Relaxed structures from a DFT study of a vacancy of N in BN (F-43m)

They can include metastable forms and reference structures, such as a clean host or a free molecule. Learned potentials proposed many of the starting structures, and made any amorphous part.

A periodic cell (B128N127, charge +1), relaxed in HSE06:
255
Lattice="-7.1926 7.1926 7.1926 7.1926 -7.1926 7.1926 7.1926 7.1926 -7.1926" pbc="T T T"
B 7.196 5.398 -5.398
B 5.396 7.193 -5.397
N 6.297 6.289 -4.499
N 4.497 8.09 -4.496
B 7.196 3.593 -3.593
B 5.397 5.392 -3.599
B 3.6 7.189 -3.6
N 8.091 2.697 -2.698
N 2.699 4.494 -2.699
N 6.297 4.492 -2.702
N 4.498 6.291 -2.7
N 2.698 8.091 -2.697
N 4.493 9.888 -2.695
N 2.693 11.684 -2.692
B 3.594 1.796 -1.796
B 7.191 1.798 -1.794
B 10.787 1.801 -1.798
B 1.799 3.595 -1.799
B 5.396 3.594 -1.798
B 8.991 3.597 -1.794
B 3.6 5.39 -1.802
B 7.195 5.393 -1.798
B 1.807 7.185 -1.805
B 5.398 7.189 -1.802
B 3.604 8.982 -1.805
N 0.898 0.899 -0.899
N 4.493 0.897 -0.898
N 8.09 0.899 -0.899
N 11.686 0.901 -0.901
N 2.698 2.697 -0.899
N 6.293 2.696 -0.899
N 9.889 2.699 -0.899
N 0.9 4.496 -0.899
N 4.497 4.494 -0.901
N 8.093 4.496 -0.899
N 2.698 6.294 -0.9
N 6.295 6.292 -0.901
N 0.899 8.105 -0.886
N 4.495 8.091 -0.9
N 2.684 9.89 -0.886
N 0.898 11.675 -0.886
B 1.851 8.938 -0.053
B 3.594 0 0.003
B 7.191 0 0.002
B 10.787 0.002 -0.002
B 1.798 1.799 0
B 5.393 1.798 0.002
B 8.99 1.799 0.001
B 0 3.596 0
B 3.597 3.595 -0.001
B 7.193 3.596 0.001
B 1.799 5.391 -0.001
B 5.396 5.393 -0.002
B 0.003 7.19 0.004
B 3.604 7.185 -0.009
N 0.899 -0.9 0.899
N 4.493 -0.901 0.901
N 8.091 -0.899 0.899
N -0.899 0.899 0.898
N 2.697 0.899 0.9
N 6.293 0.899 0.9
N 9.89 0.899 0.899
N 0.899 2.697 0.899
N 4.495 2.697 0.899
N 8.091 2.698 0.899
N -0.899 4.496 0.9
N 2.697 4.496 0.898
N 6.293 4.496 0.899
N 0.899 6.295 0.899
N 4.493 6.296 0.897
N -0.886 8.105 0.9
N 2.684 8.105 0.899
N -0.886 11.675 0.899
N 2.684 11.675 0.9
B 3.603 -1.79 1.807
B 7.194 -1.797 1.799
B 1.799 0.004 1.799
B 5.396 0.002 1.801
B 8.991 0 1.797
B 0 1.799 1.798
B 3.597 1.8 1.799
B 7.193 1.799 1.798
B 10.789 1.798 1.797
B -1.799 3.595 1.799
B 1.798 3.596 1.798
B 5.393 3.597 1.797
B 8.99 3.596 1.798
B -0.001 5.391 1.799
B 3.594 5.395 1.796
B 7.191 5.395 1.797
B -1.806 7.185 1.807
B 1.794 7.19 1.795
B 5.394 7.195 1.796
B 3.599 8.995 1.795
B -0.053 8.938 1.851
B 1.851 10.842 1.851
N 4.495 -2.696 2.699
N 8.092 -2.696 2.698
N 2.698 -0.899 2.699
N 6.295 -0.897 2.7
N 9.892 -0.9 2.696
N 0.9 0.899 2.697
N 4.497 0.901 2.7
N 8.093 0.899 2.698
N -0.9 2.697 2.698
N 2.698 2.698 2.698
N 6.293 2.699 2.698
N 9.889 2.696 2.698
N -2.699 4.494 2.7
N 0.898 4.496 2.697
N 4.493 4.498 2.696
N 8.09 4.496 2.698
N -0.901 6.294 2.699
N 2.693 6.299 2.694
N 6.291 6.295 2.696
N -2.697 8.091 2.699
N 0.898 8.105 2.684
N 4.49 8.096 2.694
N -0.886 9.89 2.684
N 2.684 9.891 2.684
N -2.692 11.684 2.694
N 0.899 11.675 2.684
B 3.603 -3.587 3.604
B 7.194 -3.595 3.597
B 1.807 -1.79 3.604
B 5.398 -1.794 3.6
B 8.993 -1.799 3.595
B 0.002 0 3.595
B 3.6 0.005 3.6
B 7.195 0.002 3.597
B -1.797 1.796 3.595
B 1.799 1.8 3.597
B 5.396 1.801 3.597
B 8.991 1.798 3.593
B -0.001 3.595 3.597
B 3.594 3.599 3.595
B 7.191 3.597 3.593
B 10.787 3.594 3.597
B -1.802 5.39 3.6
B 1.796 5.395 3.595
B 5.39 5.398 3.592
B 8.988 5.393 3.597
B -3.601 7.189 3.6
B -0.009 7.185 3.604
B 3.593 7.196 3.594
B -1.806 8.982 3.604
B 1.794 8.995 3.6
N 4.493 -4.493 4.493
N 8.091 -4.495 4.496
N 2.698 -2.696 4.496
N 6.295 -2.695 4.497
N 0.901 -0.901 4.493
N 4.498 -0.896 4.499
N 8.093 -0.896 4.498
N -0.898 0.897 4.494
N 2.699 0.901 4.497
N 6.297 0.903 4.501
N 0.899 2.697 4.496
N 4.498 2.7 4.498
N 8.091 2.697 4.497
N -0.902 4.494 4.497
N 2.696 4.498 4.494
N 6.292 4.497 4.496
N -2.7 6.291 4.499
N 0.897 6.296 4.493
N 4.492 6.297 4.493
N 8.089 6.291 4.498
N -4.497 8.09 4.497
N -0.901 8.091 4.496
N 2.693 8.096 4.491
N -2.695 9.888 4.493
B 7.191 -5.393 5.394
B 5.396 -3.593 5.396
B 3.6 -1.794 5.399
B 7.195 -1.798 5.397
B 1.8 0.002 5.396
B 5.397 0.003 5.398
B 0.001 1.798 5.394
B 3.596 1.801 5.397
B 7.196 1.802 5.392
B -1.799 3.594 5.397
B 1.796 3.597 5.394
B 5.387 3.606 5.387
B 8.987 3.593 5.392
B -3.6 5.392 5.398
B -0.003 5.393 5.396
B 3.592 5.398 5.391
B 7.183 5.402 5.387
B -5.397 7.193 5.397
B -1.802 7.189 5.399
B 1.796 7.195 5.394
B 5.39 7.197 5.391
N 6.293 -4.494 6.293
N 4.497 -2.695 6.295
N 2.699 -0.897 6.295
N 6.297 -0.894 6.298
N 0.899 0.899 6.293
N 4.5 0.903 6.298
N -0.9 2.696 6.294
N 2.697 2.699 6.294
N 6.306 2.698 6.307
N -2.703 4.492 6.298
N 0.898 4.496 6.293
N 4.495 4.497 6.293
N -4.5 6.289 6.298
N -0.902 6.292 6.295
N 2.696 6.295 6.292
N 6.292 6.294 6.293
B 7.139 3.65 7.14
B 7.191 -7.189 7.192
B 5.393 -5.393 7.192
B 3.597 -3.595 7.194
B 1.799 -1.797 7.194
B 5.396 -1.798 7.195
B 0.001 0 7.192
B 3.596 0.002 7.195
B -1.795 1.798 7.192
B 1.797 1.799 7.193
B 5.391 1.802 7.197
B -3.594 3.593 7.197
B 0 3.596 7.193
B 3.592 3.597 7.192
B -5.399 5.398 7.197
B -1.799 5.393 7.195
B 1.797 5.395 7.192
B 5.387 5.402 7.184
N 4.495 -4.495 8.092
N 2.698 -2.696 8.093
N 0.899 -0.899 8.092
N 4.498 -0.896 8.094
N -0.9 0.899 8.091
N 2.697 0.899 8.093
N -2.699 2.697 8.092
N 0.899 2.697 8.092
N 4.496 2.697 8.092
N -0.9 4.496 8.093
N 2.697 4.496 8.091
N 4.498 6.291 8.09
B 3.594 -1.799 8.994
B 1.797 0 8.992
B 0 1.799 8.991
B 3.592 1.798 8.992
B -1.795 3.597 8.992
B 1.797 3.596 8.991
B 5.391 3.593 8.987
B 3.596 5.393 8.989
N 2.696 -0.9 9.892
N 0.898 0.899 9.891
N -0.9 2.699 9.89
N 2.697 2.696 9.89
B -0.003 0.002 10.788
B -1.799 1.801 10.787
B 1.797 1.798 10.79
B 3.596 3.594 10.787
N -0.902 0.901 11.687

A periodic cell (B128N127, net moment 1 μB), relaxed in r2SCAN:
255
Lattice="-7.2192 7.2192 7.2192 7.2192 -7.2192 7.2192 7.2192 7.2192 -7.2192" pbc="T T T"
B 7.22 5.422 -5.408
B 5.412 7.222 -5.412
N 4.512 4.513 -4.512
N 8.121 4.517 -4.508
N 6.318 6.327 -4.508
B 3.609 3.609 -3.61
B 7.219 3.612 -3.608
B 5.414 5.418 -3.608
B 5.39 9.019 -3.615
N 4.511 2.707 -2.707
N 8.121 2.707 -2.707
N 6.316 4.516 -2.707
N 4.503 6.315 -2.707
N 6.29 8.125 -2.714
N 4.495 9.927 -2.707
B 3.609 1.805 -1.804
B 10.828 1.804 -1.805
B 1.804 3.608 -1.803
B 5.414 3.611 -1.805
B 9.023 3.612 -1.806
B 3.605 5.412 -1.804
B 7.219 5.421 -1.807
B 1.802 7.215 -1.802
B 5.4 7.217 -1.805
B 3.599 9.024 -1.804
B 1.801 10.831 -1.802
N 0.902 0.907 -0.898
N 4.512 0.902 -0.902
N 11.732 0.902 -0.901
N 2.707 2.707 -0.899
N 6.318 2.707 -0.905
N 9.924 2.707 -0.905
N 0.902 4.508 -0.898
N 4.51 4.513 -0.901
N 8.121 4.517 -0.906
N 2.703 6.313 -0.898
N 6.313 6.324 -0.908
N 0.902 8.117 -0.897
N 4.501 8.121 -0.901
N 2.7 9.927 -0.899
N 0.902 11.737 -0.897
B 0.001 0.007 0.008
B 3.609 0.002 0.003
B 1.804 1.808 0.007
B 5.418 1.804 -0.003
B 9.022 1.803 -0.004
B 0 3.607 0.007
B 3.609 3.609 0.004
B 7.22 3.612 -0.004
B 10.824 3.611 -0.003
B 1.803 5.408 0.008
B 5.414 5.417 -0.001
B 0 7.212 0.008
B 3.604 7.217 0.002
B 1.802 9.022 0.005
B 5.4 9.025 0.002
B 0.002 10.831 0.005
B 3.6 10.831 0.004
N 0.903 -0.889 0.916
N 4.512 -0.902 0.903
N 11.731 -0.903 0.902
N -0.901 0.907 0.912
N 2.709 0.908 0.91
N 6.32 0.899 0.898
N 9.922 0.899 0.897
N 0.902 2.707 0.913
N 4.52 2.708 0.9
N 8.121 2.707 0.898
N 11.723 2.707 0.9
N -0.906 4.507 0.91
N 2.705 4.508 0.912
N 6.32 4.516 0.897
N 0.901 6.303 0.916
N 4.511 6.317 0.902
N -0.899 8.118 0.908
N 2.703 8.118 0.907
N 0.902 9.927 0.907
N 4.503 9.927 0.905
N -0.899 11.735 0.907
B 3.609 -1.802 1.807
B 1.81 0.019 1.824
B 5.419 -0.002 1.803
B 9.022 -0.008 1.797
B 0.001 1.813 1.824
B 3.623 1.806 1.803
B 7.221 1.803 1.801
B 10.82 1.803 1.801
B 1.803 3.601 1.824
B 5.422 3.612 1.801
B 9.021 3.612 1.801
B -0.006 5.396 1.824
B 3.611 5.412 1.807
B 7.22 5.422 1.797
B -1.805 7.217 1.807
B 1.803 7.212 1.812
B 5.414 7.221 1.802
B 0.001 9.022 1.81
B 3.605 9.023 1.808
B -1.801 10.83 1.808
B 1.803 10.831 1.81
N 4.512 -2.707 2.706
N 2.709 -0.895 2.713
N 6.32 -0.907 2.704
N 9.922 -0.907 2.704
N 4.521 0.902 2.707
N 8.121 0.897 2.702
N 11.716 0.899 2.704
N -0.929 2.7 2.71
N 2.733 2.714 2.71
N 6.323 2.707 2.704
N 9.919 2.707 2.704
N 4.526 4.516 2.704
N 8.121 4.517 2.702
N -0.906 6.31 2.713
N 2.705 6.307 2.711
N 6.32 6.322 2.704
N 0.902 8.117 2.711
N 4.51 8.121 2.707
N -0.901 9.927 2.71
N 2.705 9.927 2.71
N 0.91 0.947 2.752
N 0.894 4.468 2.752
B 3.609 -3.608 3.61
B 1.804 -1.798 3.612
B 5.418 -1.807 3.609
B 9.022 -1.809 3.608
B 0.001 0.019 3.618
B 3.623 -0.002 3.611
B 7.221 -0.004 3.608
B 10.82 -0.004 3.608
B 1.896 1.841 3.646
B 5.424 1.804 3.609
B 9.02 1.803 3.608
B -0.092 3.574 3.646
B 3.633 3.615 3.604
B 7.222 3.612 3.608
B 10.818 3.61 3.609
B -1.819 5.417 3.611
B 1.803 5.395 3.618
B 5.422 5.418 3.608
B 0 7.213 3.612
B 3.609 7.216 3.611
B -1.805 9.023 3.61
B 1.804 9.022 3.612
N 4.511 -4.512 4.512
N 8.121 -4.512 4.512
N 2.707 -2.704 4.512
N 6.318 -2.71 4.512
N 9.924 -2.71 4.512
N 0.902 -0.891 4.512
N 4.52 -0.905 4.513
N 8.121 -0.907 4.512
N 2.732 0.906 4.519
N 6.323 0.899 4.512
N 9.919 0.899 4.512
N 4.528 2.707 4.512
N 8.121 2.707 4.512
N -0.929 4.509 4.519
N 2.732 4.509 4.505
N 6.323 4.515 4.512
N 9.919 4.515 4.512
N -2.716 6.319 4.513
N 0.902 6.306 4.512
N 4.52 6.319 4.512
N -0.903 8.118 4.512
N 2.707 8.118 4.512
B 7.219 -5.412 5.417
B 5.414 -3.61 5.416
B 3.609 -1.801 5.414
B 7.22 -1.809 5.417
B 1.803 0.019 5.406
B 5.422 -0.004 5.417
B -0.093 1.841 5.379
B 3.633 1.8 5.42
B 7.222 1.803 5.417
B -1.829 3.615 5.42
B 1.896 3.574 5.379
B 5.424 3.61 5.415
B -3.619 5.418 5.417
B 0.001 5.395 5.406
B 3.623 5.417 5.414
B 7.221 5.419 5.417
B -5.417 7.224 5.417
B -1.806 7.216 5.414
B 1.804 7.213 5.412
B 5.418 7.222 5.416
B 0 9.022 5.413
N 6.316 -4.512 6.32
N 4.51 -2.706 6.318
N 2.705 -0.893 6.313
N 6.32 -0.907 6.321
N 0.894 0.947 6.273
N 4.526 0.899 6.32
N -0.929 2.714 6.314
N 2.732 2.7 6.314
N 6.323 2.707 6.32
N -2.722 4.516 6.32
N 0.909 4.468 6.273
N 4.521 4.513 6.318
N -4.516 6.322 6.321
N -0.901 6.307 6.313
N 2.709 6.31 6.311
N 6.32 6.321 6.321
N 0.902 8.117 6.313
B 5.414 -5.413 7.223
B 1.803 -1.797 7.213
B 5.414 -1.806 7.222
B -0.006 0.019 7.201
B 3.611 0.002 7.217
B 1.803 1.813 7.2
B 5.422 1.803 7.223
B 0.001 3.601 7.2
B 3.623 3.609 7.222
B -5.416 5.422 7.227
B -1.807 5.412 7.217
B 1.81 5.396 7.201
B 5.419 5.417 7.222
B 0.001 7.212 7.213
B 3.609 7.217 7.218
N 2.703 -2.703 8.117
N 0.901 -0.889 8.108
N 4.511 -0.903 8.122
N -0.906 0.908 8.115
N 2.705 0.907 8.112
N 0.902 2.707 8.111
N 4.52 2.707 8.124
N -4.516 4.516 8.127
N -0.901 4.508 8.112
N 2.709 4.507 8.115
N 0.903 6.303 8.108
B 5.4 -3.61 9.022
B 3.604 -1.802 9.022
B 1.803 0.007 9.016
B 0 1.808 9.018
B 3.609 1.806 9.02
B -1.806 3.609 9.02
B 1.804 3.607 9.018
B 0.001 5.408 9.016
B 3.609 5.413 9.021
N 4.501 -2.706 9.926
N 2.703 -0.898 9.923
N 0.902 0.907 9.922
N 4.51 0.902 9.926
N -0.903 2.707 9.923
N 2.707 2.707 9.923
N 0.902 4.508 9.922
B 1.802 -1.8 10.827
B 0.001 0.005 10.827
B 3.605 0.003 10.828
B -1.805 1.805 10.828
B 1.804 1.807 10.827
B 0 3.608 10.827
N 0.902 -0.898 11.731
N -0.901 0.905 11.731
N 2.705 0.905 11.731

A periodic cell (B128N127, net moment 1 μB), relaxed in HSE06:
255
Lattice="-7.1926 7.1926 7.1926 7.1926 -7.1926 7.1926 7.1926 7.1926 -7.1926" pbc="T T T"
B 7.196 5.397 -5.397
B 5.403 7.196 -5.396
N 4.512 4.495 -4.495
N 8.092 4.495 -4.495
N 6.3 6.297 -4.495
N 4.504 8.094 -4.496
B 3.621 3.591 -3.591
B 7.196 3.594 -3.594
B 10.778 3.596 -3.595
B 5.405 5.395 -3.595
B 3.61 7.194 -3.597
N 4.51 2.693 -2.693
N 8.091 2.692 -2.692
N 11.678 2.696 -2.696
N 2.724 4.488 -2.7
N 6.3 4.495 -2.694
N 9.883 4.495 -2.694
N 4.505 6.294 -2.696
B 3.598 1.8 -1.8
B 7.194 1.79 -1.79
B 10.784 1.796 -1.796
B 5.403 3.594 -1.794
B 8.988 3.594 -1.793
B 3.61 5.393 -1.796
B 7.195 5.397 -1.793
B 5.4 7.195 -1.796
B 3.596 8.988 -1.8
N 4.495 0.899 -0.899
N 8.09 0.884 -0.884
N 11.687 0.899 -0.899
N 2.695 2.701 -0.909
N 6.297 2.693 -0.893
N 9.886 2.693 -0.894
N 4.504 4.495 -0.896
N 8.092 4.495 -0.894
N 2.7 6.287 -0.906
N 6.297 6.297 -0.894
N 4.496 8.091 -0.899
N 2.693 9.886 -0.904
B 3.591 0.002 -0.002
B 7.187 -0.02 0.02
B 10.791 -0.003 0.003
B 1.797 1.805 -0.008
B 5.394 1.795 0.002
B 8.989 1.79 0.007
B 3.597 3.597 -0.004
B 7.194 3.594 0.005
B 10.784 3.595 0.003
B 1.798 5.392 -0.007
B 5.399 5.395 0.003
B 3.596 7.191 -0.003
B 1.797 8.982 -0.008
B 3.587 10.787 -0.004
N 0.899 -0.894 0.894
N 4.485 -0.898 0.898
N 8.083 -0.946 0.946
N 11.703 -0.896 0.896
N -0.895 0.904 0.895
N 2.693 0.903 0.895
N 6.291 0.891 0.905
N 9.888 0.889 0.904
N 0.899 2.701 0.895
N 4.494 2.697 0.898
N 8.092 2.693 0.903
N 11.687 2.696 0.899
N 2.697 4.495 0.896
N 6.295 4.495 0.902
N 9.888 4.495 0.902
N 0.899 6.289 0.895
N 4.496 6.294 0.899
N -0.895 8.087 0.895
N 2.693 8.086 0.895
N 0.899 9.884 0.894
N 4.48 9.886 0.896
N -0.892 11.688 0.896
N 2.69 11.688 0.896
B 3.585 -1.798 1.798
B 7.101 -1.837 1.837
B 10.813 -1.793 1.793
B 1.795 0.004 1.796
B 5.381 0.002 1.799
B 8.989 -0.02 1.807
B 0.002 1.803 1.796
B 3.592 1.801 1.797
B 7.193 1.791 1.801
B 10.789 1.794 1.799
B -1.798 3.596 1.797
B 1.798 3.598 1.796
B 5.394 3.595 1.799
B 8.99 3.594 1.8
B 0 5.392 1.796
B 3.596 5.394 1.797
B 7.193 5.396 1.8
B -1.794 7.19 1.797
B 1.796 7.188 1.796
B 5.394 7.196 1.799
B 0.003 8.986 1.796
B 3.587 8.987 1.796
B -1.788 10.788 1.798
B 1.795 10.786 1.796
N 4.478 -2.697 2.697
N 2.69 -0.896 2.698
N 6.267 -0.902 2.705
N 9.916 -0.902 2.69
N 0.899 0.904 2.697
N 4.487 0.901 2.698
N 8.092 0.888 2.697
N -0.897 2.7 2.697
N 2.695 2.7 2.698
N 6.293 2.694 2.697
N 9.89 2.694 2.698
N -2.697 4.495 2.697
N 0.899 4.495 2.697
N 4.495 4.495 2.697
N 8.092 4.495 2.697
N -0.897 6.29 2.698
N 2.695 6.29 2.697
N 6.293 6.297 2.698
N -2.689 8.089 2.698
N 0.899 8.087 2.697
N 4.487 8.089 2.697
N -0.892 9.886 2.698
N 2.69 9.886 2.697
B 7.101 -3.558 3.557
B 1.795 -1.796 3.599
B 5.37 -1.793 3.602
B 9.082 -1.837 3.558
B 0.003 0.004 3.599
B 3.587 0.004 3.599
B 7.194 -0.02 3.588
B -1.794 1.801 3.598
B 1.796 1.803 3.599
B 5.394 1.794 3.596
B 8.99 1.791 3.594
B -3.597 3.595 3.596
B 0 3.598 3.599
B 3.596 3.596 3.598
B 7.193 3.594 3.595
B -1.798 5.394 3.598
B 1.798 5.392 3.599
B 5.394 5.395 3.596
B -3.596 7.196 3.596
B 0.002 7.188 3.599
B 3.592 7.19 3.598
B -1.789 8.987 3.599
B 1.795 8.986 3.599
B 5.381 8.989 3.596
N 8.083 -4.449 4.449
N 8.1 -0.946 4.449
N 6.267 -2.69 4.492
N 0.899 -0.894 4.501
N 4.48 -0.896 4.499
N -0.895 0.903 4.5
N 2.693 0.904 4.5
N 6.295 0.889 4.491
N 9.892 0.891 4.49
N -2.696 2.697 4.497
N 0.899 2.701 4.5
N 4.496 2.696 4.496
N 8.092 2.693 4.491
N -0.9 4.495 4.499
N 2.697 4.495 4.499
N 6.295 4.495 4.493
N 9.888 4.495 4.493
N -2.698 6.294 4.496
N 0.899 6.289 4.5
N 4.494 6.294 4.497
N -0.895 8.086 4.5
N 2.693 8.087 4.5
B 7.187 -5.375 5.375
B 5.381 -3.596 5.396
B 8.989 -3.588 5.375
B 3.587 -1.796 5.399
B 7.194 -1.807 5.375
B 1.797 0.008 5.403
B 5.392 -0.003 5.392
B 8.996 -0.02 5.375
B 0.001 1.805 5.403
B 3.596 1.8 5.398
B 7.194 1.79 5.388
B -1.799 3.597 5.399
B 1.798 3.599 5.402
B 5.399 3.595 5.392
B 8.989 3.594 5.39
B -3.601 5.395 5.392
B 0 5.392 5.402
B 3.596 5.393 5.399
B 7.194 5.397 5.39
B -1.798 7.191 5.398
B 1.797 7.186 5.403
B 5.394 7.196 5.393
N 8.09 -6.279 6.279
N 6.291 -4.49 6.286
N 4.487 -2.697 6.296
N 8.092 -2.697 6.283
N 2.693 -0.895 6.299
N 6.295 -0.903 6.284
N 0.9 0.913 6.308
N 4.496 0.899 6.294
N 8.093 0.884 6.279
N -0.897 2.701 6.304
N 2.7 2.703 6.301
N 6.297 2.693 6.289
N -2.706 4.495 6.291
N 0.899 4.495 6.305
N 4.503 4.496 6.291
N 8.092 4.495 6.289
N -4.5 6.297 6.289
N -0.902 6.287 6.301
N 2.695 6.289 6.304
N 6.297 6.297 6.288
B 7.194 -7.185 7.185
B 5.394 -5.393 7.19
B 7.193 -3.594 7.186
B 1.796 -1.796 7.198
B 5.394 -1.799 7.189
B 0.001 0.008 7.2
B 3.596 0.003 7.195
B 7.194 -0.007 7.185
B -1.8 1.8 7.195
B 1.803 1.818 7.213
B 5.4 1.796 7.191
B 0.001 3.605 7.212
B 3.61 3.597 7.191
B 7.195 3.594 7.188
B -5.397 5.397 7.188
B -1.812 5.393 7.191
B 1.797 5.386 7.212
B 5.403 5.397 7.189
N 6.293 -2.698 8.088
N 0.899 -0.895 8.096
N 4.496 -0.899 8.091
N -0.897 0.909 8.096
N 2.7 0.906 8.098
N 0.907 2.744 8.139
N 4.505 2.696 8.091
N -0.926 4.488 8.095
N 2.723 4.503 8.095
B 3.596 -1.797 8.991
B 1.798 0.007 8.994
B 0.001 1.817 9
B 3.61 1.796 8.992
B -1.823 3.591 8.986
B 1.889 3.635 9.03
N 2.697 -0.896 9.89
N 0.899 0.91 9.89
N -0.926 2.7 9.883
N 2.723 2.7 9.898
B 1.798 -1.796 10.787
B 0 0.007 10.786
B 1.797 1.817 10.781
N 0.899 -0.895 11.684
N -0.902 0.906 11.682
N 2.695 0.909 11.684
B 1.797 0.008 12.581
